Relaxed structures: I4/mmm In(101) on P6/mmm ScB2(10-11)

7 cells of In(101) on 5 of ScB2(10-11), with [1-5-1] along [10-1-2]; the film is strained by +3.2% and +1.8% in the plane and −4.2% along its normal. The learned potential PET-MAD placed the film on the substrate, for up to three pairs of terminations. DFT then relaxed up to 6 Å on each side of the interface, with the rest of the substrate held and the rest of the film rigid, and the same atoms of each slab alone.

The interface (B60In35Sc30), relaxed in r2SCAN+rVV10:
125
Lattice="0 8.9147 0 -7.8582 -4.4573 0 0 0 38.4" pbc="T T F"
B -7.855 -1.923 7.348
B -4.712 -1.923 7.348
B -6.284 2.534 7.348
B -3.14 2.534 7.348
B -1.569 6.991 7.348
Sc -4.715 0.629 7.44
Sc -1.571 0.629 7.44
Sc -6.286 5.087 7.44
Sc -3.143 5.087 7.44
Sc 0 5.087 7.44
B -6.283 -1.355 7.805
B -3.14 -1.355 7.805
B -7.855 3.102 7.805
B -4.712 3.102 7.805
B -1.568 3.102 7.805
B -6.285 -0.185 9.275
B -3.142 -0.185 9.275
B -7.857 4.272 9.275
B -4.714 4.272 9.275
B -1.571 4.272 9.275
Sc -4.715 -2.159 9.697
Sc -6.287 2.298 9.697
Sc -3.143 2.298 9.697
Sc 0 2.298 9.697
Sc -1.572 6.755 9.697
B -4.715 0.341 9.984
B -1.572 0.341 9.984
B -6.287 4.798 9.984
B -3.144 4.798 9.984
B 0 4.798 9.984
B -6.285 -3.029 11.442
B -7.857 1.428 11.442
B -4.714 1.428 11.442
B -1.571 1.428 11.442
B -3.142 5.885 11.442
Sc -6.287 -0.516 11.793
Sc -3.144 -0.516 11.793
Sc -4.716 3.941 11.793
Sc -1.572 3.941 11.793
Sc -0.001 8.399 11.793
B -4.715 -2.482 12.15
B -6.287 1.976 12.15
B -3.143 1.976 12.15
B 0 1.976 12.15
B -1.572 6.433 12.15
B -4.715 -1.373 13.587
B -6.287 3.084 13.587
B -3.143 3.084 13.587
B 0 3.084 13.587
B -1.572 7.541 13.587
Sc -6.288 -3.324 13.963
Sc -4.713 1.133 13.961
Sc -1.571 1.135 13.964
Sc -3.144 5.588 13.96
Sc 0 5.587 13.958
B -6.285 -0.823 14.3
B -3.142 -0.821 14.301
B -4.716 3.636 14.3
B -1.573 3.635 14.3
B -0.001 8.094 14.303
B -6.284 0.284 15.739
B -3.142 0.287 15.745
B -4.717 4.742 15.741
B -1.574 4.741 15.737
B -0.001 0.288 15.75
Sc -4.722 -1.654 16.078
Sc -6.284 2.799 16.069
Sc -3.14 2.8 16.077
Sc -0.001 2.804 16.08
Sc -1.577 7.258 16.07
B -3.151 5.279 16.45
B -0.001 5.278 16.444
B -4.709 0.824 16.46
B -1.569 0.828 16.465
B -6.292 5.284 16.459
B -7.857 1.947 17.832
B -6.292 -2.496 17.884
B -4.707 1.958 17.878
B -1.569 1.962 17.898
B -3.153 6.408 17.863
Sc -6.279 0.016 18.284
Sc -3.138 -0.021 18.265
Sc -7.857 4.414 18.298
Sc -4.722 4.438 18.265
Sc -1.582 4.468 18.287
B -6.292 2.48 18.403
B -1.57 6.924 18.394
B -7.857 -1.958 18.46
B -4.708 -1.981 18.452
B -3.15 2.507 18.46
In -6.105 -2.923 20.517
In -1.576 1.35 20.501
In -1.696 6.897 20.744
In -6.253 2.762 20.75
In -7.854 -0.355 20.897
In -4.584 -0.214 20.893
In -3.297 3.818 20.87
In -2.309 -0.402 23.32
In -4.542 2.07 23.277
In -1.272 2.669 23.346
In -6.855 4.644 23.334
In -5.745 -1.279 23.405
In -7.849 1.507 23.399
In -3.343 5.399 23.425
In -7.106 -2.263 25.985
In -3.738 -1.626 25.985
In -5.984 0.921 25.985
In -2.616 1.558 25.985
In -4.861 4.105 25.985
In -1.493 4.741 25.985
In -0.37 7.925 25.985
In -5.253 -2.884 28.514
In -7.498 -0.337 28.514
In -4.13 0.3 28.514
In -0.762 0.936 28.514
In -6.375 2.847 28.514
In -3.008 3.483 28.514
In -1.885 6.667 28.514
In -5.646 -0.97 31.152
In -2.278 -0.334 31.152
In -4.523 2.213 31.152
In -1.155 2.85 31.152
In -6.768 4.761 31.152
In -3.401 5.397 31.152
In -0.033 6.034 31.152

The strained slab of I4/mmm In(101) alone (In35), relaxed in r2SCAN+rVV10:
35
Lattice="0 8.9147 0 -7.8582 -4.4573 0 0 0 24" pbc="T T F"
In -7.748 -0.633 6.826
In -4.38 0.004 6.826
In -1.012 0.641 6.826
In -6.625 2.551 6.826
In -3.257 3.188 6.826
In -5.503 5.735 6.826
In -2.135 6.372 6.826
In -5.757 -1.111 9.418
In -2.389 -0.475 9.418
In -4.635 2.072 9.418
In -1.267 2.709 9.418
In -6.88 4.619 9.418
In -3.512 5.256 9.417
In -0.144 5.893 9.417
In -7.113 -2.332 11.995
In -3.745 -1.695 11.995
In -5.99 0.852 11.995
In -2.623 1.489 11.995
In -4.868 4.036 11.995
In -1.5 4.673 11.995
In -0.378 7.856 11.995
In -5.26 -2.953 14.523
In -7.505 -0.406 14.523
In -4.137 0.231 14.523
In -0.77 0.868 14.523
In -6.383 2.778 14.523
In -3.015 3.415 14.523
In -1.892 6.598 14.523
In -5.653 -1.039 17.161
In -2.285 -0.402 17.161
In -4.53 2.145 17.161
In -1.162 2.782 17.161
In -6.775 4.692 17.161
In -3.408 5.329 17.161
In -0.04 5.965 17.161
